Relaxed point defects in MgAs2O6 (P-31m)

Each is one defect in a periodic cell, named by the atoms that it adds and removes. Nearby atoms may have rearranged, and its site needn't be the most stable one. Unless it was free, the lattice is the bulk crystal's, which may come from another functional.

One interstitial F atom (As16FMg8O48, charge +1), loosely relaxed in r2SCAN:
73
Lattice="9.5433 0 0 4.7717 8.2648 0 2.3858 -4.1324 9.0906" pbc="T T T"
O 1.762 1.69 0.836
O 10.849 3.001 1.083
F 1.67 -0.412 1.168
O 6.534 -0.037 1.271
O 8.69 1.482 1.281
O 6.344 2.591 1.286
O 4.108 4.038 1.263
O 8.778 4.163 1.345
O 6.295 5.451 1.315
O 11.046 5.629 1.255
O 8.642 6.717 1.327
O 13.453 6.696 1.251
O 4.063 1.334 1.398
As 7.178 1.32 2.302
As 4.849 2.706 2.283
As 9.474 2.778 2.304
As 4.732 5.422 2.272
As 9.57 5.488 2.307
As 11.943 6.851 2.277
As 2.527 1.306 2.415
As 7.153 6.643 2.351
O 10.455 1.489 3.204
O 2.966 -0.131 3.294
O 7.851 -0.053 3.293
O 5.687 1.468 3.347
O 3.258 2.624 3.283
O 8.034 2.572 3.347
O 5.411 4.079 3.32
O 10.217 4.107 3.304
O 12.775 5.574 3.285
O 5.617 6.696 3.274
O 10.422 6.747 3.303
O 8.057 5.551 3.397
Mg 4.837 -0.033 4.601
Mg 9.53 -0.021 4.571
Mg 7.149 4.086 4.609
Mg 11.91 4.148 4.594
O 6.283 -2.628 5.82
O 11.036 -2.622 5.768
O 3.911 -1.486 5.787
O 8.659 -1.499 5.806
O 6.512 0.003 5.815
O 11.257 0.012 5.77
O 3.906 1.5 5.778
O 8.688 1.497 5.819
O 6.298 2.634 5.804
O 11.06 2.641 5.8
O 8.899 4.126 5.807
O 13.646 4.135 5.795
As 4.758 -2.747 6.819
As 9.532 -2.749 6.806
As 7.15 -1.376 6.838
As 11.915 -1.371 6.773
As 7.17 1.38 6.82
As 11.924 1.381 6.799
As 9.547 2.762 6.835
As 14.31 2.76 6.793
O 3.198 -2.65 7.757
O 8.02 -2.634 7.84
O 5.623 -1.486 7.839
O 10.406 -1.495 7.809
O 7.807 0.001 7.848
O 12.571 0.008 7.792
O 5.642 1.521 7.816
O 10.416 1.505 7.835
O 8.02 2.632 7.841
O 12.799 2.627 7.819
O 14.958 4.136 7.814
O 10.185 4.143 7.857
Mg 4.801 0.113 8.991
Mg 16.647 4.139 9.038
Mg 9.554 -0.036 9.059
Mg 11.962 4.099 9.074

One interstitial F atom (As16FMg8O48, charge +3), loosely relaxed in r2SCAN:
73
Lattice="9.5433 0 0 4.7717 8.2648 0 2.3858 -4.1324 9.0906" pbc="T T T"
Mg 2.405 4.114 0.03
Mg 14.134 8.097 0.043
Mg 4.871 -0.007 0.142
Mg 7.148 4.148 0.061
O 6.31 2.588 1.247
O 6.553 -0.035 1.279
O 3.873 1.441 1.334
O 8.726 1.45 1.274
O 11.098 2.557 1.307
O 4.131 4.091 1.291
O 8.915 4.111 1.27
O 6.311 5.628 1.345
O 11.079 5.619 1.271
O 13.466 6.712 1.319
O 8.631 6.753 1.353
F 1.559 -0.11 1.518
As 7.194 1.342 2.279
As 4.824 2.733 2.279
As 9.556 2.73 2.287
As 4.773 5.467 2.33
As 9.591 5.465 2.29
As 11.94 6.855 2.323
As 2.429 1.438 2.457
As 7.2 6.739 2.48
O 3.027 -0.029 3.348
O 7.826 -0.028 3.311
O 5.671 1.484 3.287
O 8.044 2.6 3.285
O 5.455 4.093 3.309
O 10.251 4.094 3.284
O 12.806 5.6 3.331
O 10.409 6.747 3.306
O 10.43 1.497 3.364
O 3.321 2.635 3.379
O 8.086 5.525 3.392
O 5.658 6.693 3.407
Mg 9.482 -0.008 4.529
Mg 4.816 0.091 4.517
Mg 7.13 4.034 4.54
Mg 11.98 4.125 4.533
O 3.8 -1.408 5.693
O 8.929 4.132 5.725
O 11.124 5.645 5.691
O 8.707 -1.49 5.84
O 6.505 -0.003 5.792
O 11.185 0.136 5.779
O 8.633 1.493 5.785
O 13.4 1.536 5.843
O 6.262 2.626 5.824
O 13.673 4.15 5.831
O 1.569 -2.629 5.877
O 11.046 2.765 5.919
As 4.794 -2.624 6.456
As 11.784 -1.206 6.713
As 7.186 -1.357 6.823
As 7.104 1.361 6.826
As 9.463 2.698 6.777
As 14.298 2.767 6.843
As 9.525 -2.762 6.865
As 11.91 1.469 6.879
O 3.356 -2.872 7.705
O 5.566 -1.504 7.678
O 7.978 -2.64 7.842
O 12.554 -0.015 7.81
O 7.991 2.635 7.82
O 10.416 -1.483 7.854
O 7.78 0.007 7.854
O 5.612 1.503 7.855
O 10.371 1.536 7.861
O 12.783 2.661 7.899
O 14.947 4.137 7.865
O 10.098 4.224 7.923
O 4.283 -3.405 8.703

One interstitial F atom (As16FMg8O48, charge +2, atomic moments summing to 0.9 μB), loosely relaxed in r2SCAN:
73
Lattice="9.5433 0 0 4.7717 8.2648 0 2.3858 -4.1324 9.0906" pbc="T T T"
O 2 1.947 0.815
O 10.828 3.051 1.029
F 1.668 -0.247 1.233
O 13.437 6.692 1.243
O 6.523 -0.041 1.259
O 8.705 1.486 1.293
O 6.327 2.585 1.281
O 4.094 4.032 1.265
O 8.793 4.136 1.336
O 6.277 5.509 1.285
O 11.034 5.629 1.25
O 8.621 6.722 1.326
O 4.024 1.303 1.415
As 7.157 1.304 2.292
As 4.845 2.723 2.294
As 4.723 5.434 2.265
As 9.562 5.49 2.301
As 11.931 6.849 2.277
As 9.422 2.774 2.356
As 7.143 6.647 2.359
As 2.544 1.274 2.502
O 10.461 1.483 3.171
O 7.839 -0.055 3.286
O 5.657 1.456 3.327
O 3.26 2.629 3.305
O 5.419 4.095 3.305
O 10.217 4.089 3.296
O 12.769 5.574 3.278
O 5.611 6.706 3.273
O 10.411 6.737 3.302
O 2.978 -0.159 3.355
O 7.999 2.559 3.369
O 8.047 5.529 3.378
Mg 4.841 -0.06 4.63
Mg 9.51 -0.059 4.606
Mg 7.145 4.102 4.634
Mg 11.913 4.161 4.618
O 6.281 -2.632 5.82
O 3.899 -1.513 5.807
O 8.662 -1.516 5.807
O 6.526 -0.003 5.799
O 11.254 -0.007 5.784
O 3.908 1.48 5.767
O 8.702 1.491 5.806
O 6.301 2.628 5.78
O 11.065 2.631 5.792
O 8.903 4.121 5.818
O 13.649 4.132 5.782
O 15.817 5.629 5.792
As 4.764 -2.759 6.831
As 9.529 -2.76 6.814
As 7.152 -1.381 6.833
As 11.913 -1.387 6.8
As 7.182 1.377 6.795
As 11.924 1.367 6.792
As 9.557 2.753 6.833
As 14.312 2.753 6.764
O 3.217 -2.665 7.816
O 8.016 -2.642 7.839
O 5.628 -1.473 7.826
O 10.403 -1.509 7.827
O 7.807 0 7.836
O 12.577 -0.001 7.796
O 5.661 1.537 7.792
O 10.423 1.5 7.835
O 8.028 2.622 7.83
O 12.811 2.606 7.804
O 14.946 4.121 7.807
O 10.196 4.135 7.863
Mg 4.821 0.176 8.927
Mg 9.538 -0.03 9.036
Mg 11.969 4.069 9.037
Mg 16.6 4.065 8.999

One interstitial F atom (As32FMg16O96, charge -1), relaxed in r2SCAN:
145
Lattice="-7.1575 4.1324 -9.0906 7.1575 -4.1324 -9.0906 -11.9291 -4.1324 0" pbc="T T T"
O -8.145 -2.426 -17.016
O -10.198 -4.132 -16.947
O -5.639 -1.504 -16.948
As -9.572 -2.738 -15.91
As -4.742 -2.74 -15.911
As -2.366 -1.361 -15.91
As -7.158 -1.346 -15.91
O -11.103 -2.61 -14.901
O -1.526 -2.639 -14.891
O -8.677 -1.5 -14.871
O -3.868 -1.474 -14.902
O 0.834 -1.525 -14.897
O -6.499 0.045 -14.903
O -1.71 0.015 -14.899
O -9.116 -4.131 -14.808
O -6.173 -2.428 -14.803
Mg -7.151 -4.134 -13.895
Mg -11.912 -4.131 -13.644
Mg -9.546 -0.003 -13.633
Mg -4.777 -0.011 -13.643
O -8.02 -5.629 -12.382
O -10.213 -4.133 -12.357
O -5.429 -4.131 -12.381
O -0.651 -4.133 -12.378
O -12.792 -2.635 -12.38
O -8.019 -2.634 -12.38
O -3.25 -2.634 -12.376
O 1.522 -2.635 -12.376
O -15.177 -1.496 -12.382
O -10.411 -1.503 -12.38
O -5.627 -1.484 -12.354
O -0.862 -1.497 -12.376
O -7.812 0 -12.376
O -3.037 -0.002 -12.38
O -5.64 1.5 -12.38
As -7.159 -6.881 -11.365
As -9.536 -5.509 -11.366
As -4.774 -5.505 -11.366
As -14.313 -2.75 -11.365
As -9.536 -2.754 -11.366
As -4.774 -2.759 -11.362
As 0.001 -2.756 -11.363
As -16.697 -1.373 -11.366
As -11.934 -1.377 -11.362
As -7.159 -1.382 -11.362
As -2.385 -1.378 -11.363
As -7.157 1.378 -11.363
O -1.528 -5.617 -10.371
O 0.657 -4.134 -10.35
O -11.255 0 -10.373
O -1.729 0.001 -10.351
O -3.915 1.484 -10.374
O -6.291 2.635 -10.351
O -3.903 -6.761 -10.348
O -6.294 -5.626 -10.348
O -8.882 -4.132 -10.349
O -4.113 -4.133 -10.347
O -11.061 -2.629 -10.349
O -6.293 -2.637 -10.345
O -1.52 -2.636 -10.35
O 3.251 -2.635 -10.349
O -13.452 -1.496 -10.347
O -8.679 -1.496 -10.347
O -3.902 -1.5 -10.347
O 0.868 -1.502 -10.349
O -16.043 -0.002 -10.347
O -6.504 0.002 -10.347
O -8.68 1.497 -10.35
Mg -4.771 -8.26 -9.094
Mg -11.923 -4.13 -9.095
Mg -7.157 -4.134 -9.098
Mg -2.378 -4.148 -9.082
Mg 2.387 -4.133 -9.091
Mg -9.56 -0.002 -9.081
Mg -4.765 0.01 -9.084
Mg -14.306 0 -8.85
O -12.794 -2.631 -7.858
O -15.302 -1.708 -7.927
O -12.33 -0.002 -7.932
O -5.648 -6.756 -7.837
O -8.021 -5.63 -7.837
O -3.293 -5.608 -7.825
O -10.182 -4.139 -7.838
O -5.449 -4.12 -7.827
O -0.647 -4.089 -7.829
O 4.121 -4.121 -7.835
O -3.253 -2.659 -7.827
O -7.998 -2.648 -7.827
O 1.53 -2.626 -7.836
O -10.364 -1.526 -7.825
O -5.632 -1.492 -7.826
O -0.862 -1.49 -7.834
O -7.832 -0.014 -7.825
O -3.042 -0.047 -7.826
O -10.371 1.528 -7.828
O -5.676 1.473 -7.825
O -8.014 2.641 -7.832
As -7.16 -6.883 -6.823
As -9.537 -5.511 -6.824
As -4.795 -5.496 -6.817
As -9.516 -2.77 -6.817
As -4.776 -2.754 -6.812
As 0.005 -2.731 -6.821
As -11.898 -1.394 -6.82
As -7.153 -1.382 -6.812
As -2.389 -1.402 -6.817
F -14.301 -0.002 -6.836
As -2.385 1.345 -6.819
As -7.175 1.362 -6.814
As -4.799 2.739 -6.82
O -6.314 -5.618 -5.807
O -8.864 -4.146 -5.807
O -4.13 -4.127 -5.798
O -11.021 -2.657 -5.812
O -6.291 -2.634 -5.798
O -1.521 -2.642 -5.804
O 3.248 -2.641 -5.809
O -8.664 -1.509 -5.797
O -3.912 -1.507 -5.801
O 0.869 -1.474 -5.811
O -11.276 -0.001 -5.78
O -6.504 -0.01 -5.8
O -1.736 -0.043 -5.809
O -3.904 1.502 -5.78
O -13.328 -1.706 -5.712
Mg -11.936 -4.117 -4.556
Mg -7.156 -4.13 -4.539
Mg -9.543 -0.005 -4.542
Mg -4.77 0 -4.546
O -10.201 -4.132 -3.29
O -5.431 -4.133 -3.289
O -12.786 -2.648 -3.265
O -8.019 -2.638 -3.288
O -3.252 -2.63 -3.289
O -10.41 -1.503 -3.289
O -5.635 -1.497 -3.287
O -0.864 -1.495 -3.286
O -3.041 0.001 -3.286
As -9.54 -2.76 -2.271
As -4.777 -2.757 -2.272
As -7.155 -1.383 -2.271
As -2.385 -1.378 -2.273
O -6.293 -2.638 -1.255
O -3.907 -1.498 -1.26
O -1.734 0 -1.258

One interstitial F atom (As32FMg16O96, atomic moments summing to 0.9 μB), loosely relaxed in r2SCAN:
145
Lattice="-7.1575 4.1324 -9.0906 7.1575 -4.1324 -9.0906 -11.9291 -4.1324 0" pbc="T T T"
Mg -11.928 -4.128 -18.174
O -8.173 -2.426 -17.007
O -10.211 -4.133 -16.931
O -5.629 -1.521 -16.914
As -9.566 -2.738 -15.916
As -4.723 -2.715 -15.853
As -7.175 -1.367 -15.915
As -2.356 -1.349 -15.882
O -8.861 -4.131 -14.942
O -11.075 -2.636 -14.888
O -6.268 -2.603 -14.874
O -1.514 -2.619 -14.862
O -8.685 -1.497 -14.868
O -3.882 -1.47 -14.855
O 0.866 -1.496 -14.879
O -6.498 0 -14.893
O -1.716 0.021 -14.876
Mg -7.161 -4.133 -13.657
Mg -11.919 -4.133 -13.628
Mg -2.374 -4.126 -13.618
Mg -9.542 -0.004 -13.635
Mg -4.788 0 -13.627
O -8.026 -5.628 -12.364
O -10.198 -4.133 -12.371
O -5.442 -4.124 -12.364
O -0.659 -4.124 -12.377
O -12.797 -2.637 -12.382
O -8.02 -2.639 -12.364
O -3.252 -2.636 -12.363
O 1.518 -2.635 -12.363
O -15.19 -1.495 -12.394
O -10.407 -1.506 -12.38
O -5.638 -1.494 -12.361
O -0.866 -1.494 -12.363
O -7.825 -0.006 -12.365
O -3.046 -0.007 -12.381
O -5.661 1.488 -12.393
As -4.788 -5.501 -11.358
As -9.542 -2.756 -11.357
As -0.003 -2.751 -11.351
As 4.764 -2.754 -11.352
As -11.927 -1.381 -11.375
As -7.16 -1.38 -11.351
As -2.389 -1.379 -11.352
As 2.384 -1.377 -11.353
As -7.174 1.37 -11.355
As -2.397 1.373 -11.381
As -4.798 2.745 -11.403
As -4.774 -2.752 -11.349
O -3.914 -6.764 -10.363
O -1.538 -5.631 -10.382
O -13.461 -1.495 -10.37
O -16.098 0 -10.392
O -11.262 -0.002 -10.377
O -3.924 1.5 -10.383
O -6.3 2.632 -10.363
O -6.3 -5.629 -10.337
O -8.893 -4.131 -10.338
O -4.12 -4.134 -10.341
O 0.648 -4.14 -10.347
O -11.071 -2.631 -10.348
O -6.294 -2.63 -10.334
O -1.522 -2.634 -10.338
O 3.245 -2.636 -10.337
O -8.684 -1.5 -10.339
O -3.908 -1.493 -10.339
O 0.863 -1.496 -10.338
O -6.508 0.002 -10.339
O -1.737 0.01 -10.349
O -8.69 1.497 -10.337
Mg -14.44 -0.004 -9.325
Mg -2.383 -4.154 -9.071
Mg -11.93 -4.129 -9.079
Mg -7.155 -4.13 -9.079
Mg 2.383 -4.137 -9.08
Mg -9.54 -0.005 -9.073
Mg -4.764 0.022 -9.07
O -15.326 -1.706 -7.917
O -12.173 -0.005 -7.941
O -5.65 -6.761 -7.82
O -8.022 -5.628 -7.822
O -3.306 -5.613 -7.819
O -10.187 -4.139 -7.812
O -5.449 -4.119 -7.811
O -0.646 -4.097 -7.825
O 4.117 -4.125 -7.81
O -3.246 -2.653 -7.814
O -12.785 -2.616 -7.824
O -7.995 -2.648 -7.809
O 1.53 -2.636 -7.822
O -10.358 -1.538 -7.788
O -5.629 -1.486 -7.814
O -0.854 -1.491 -7.816
O -7.837 -0.008 -7.8
O -3.031 -0.039 -7.823
O -10.362 1.535 -7.785
O -5.687 1.478 -7.814
O -8.011 2.648 -7.807
F -13.973 0.005 -7.544
As -7.161 -6.878 -6.808
As -4.792 -5.499 -6.803
As -9.503 -2.78 -6.793
As -4.768 -2.752 -6.805
As 0.007 -2.749 -6.808
As -11.877 -1.425 -6.761
As -7.146 -1.377 -6.799
As -2.379 -1.39 -6.806
As 2.388 -1.387 -6.81
As -7.169 1.371 -6.794
As -2.401 1.364 -6.824
As -4.789 2.739 -6.823
O -6.304 -5.622 -5.789
O -8.865 -4.152 -5.788
O -4.125 -4.132 -5.786
O -11.035 -2.668 -5.768
O -6.283 -2.628 -5.786
O -1.513 -2.634 -5.789
O 3.25 -2.64 -5.795
O -13.423 -1.531 -5.786
O -8.661 -1.514 -5.777
O -3.901 -1.502 -5.791
O 0.871 -1.498 -5.793
O -6.505 -0.001 -5.782
O -1.729 -0.003 -5.8
O -3.909 1.497 -5.776
O -11.27 -0.002 -5.748
Mg -7.149 -4.128 -4.547
Mg -4.765 0.006 -4.541
Mg -0.027 -0.011 -4.539
O -10.223 -4.133 -3.315
O -5.433 -4.134 -3.292
O -12.805 -2.633 -3.276
O -8.031 -2.638 -3.3
O -3.253 -2.629 -3.287
O -10.429 -1.486 -3.302
O -5.641 -1.495 -3.288
O -0.878 -1.502 -3.275
O -3.048 0 -3.273
As -4.773 -2.754 -2.283
As -9.57 -2.743 -2.312
As -7.167 -1.373 -2.286
As -2.395 -1.376 -2.261
O -6.305 -2.639 -1.276
O -3.918 -1.505 -1.251
O -1.737 -0.001 -1.247
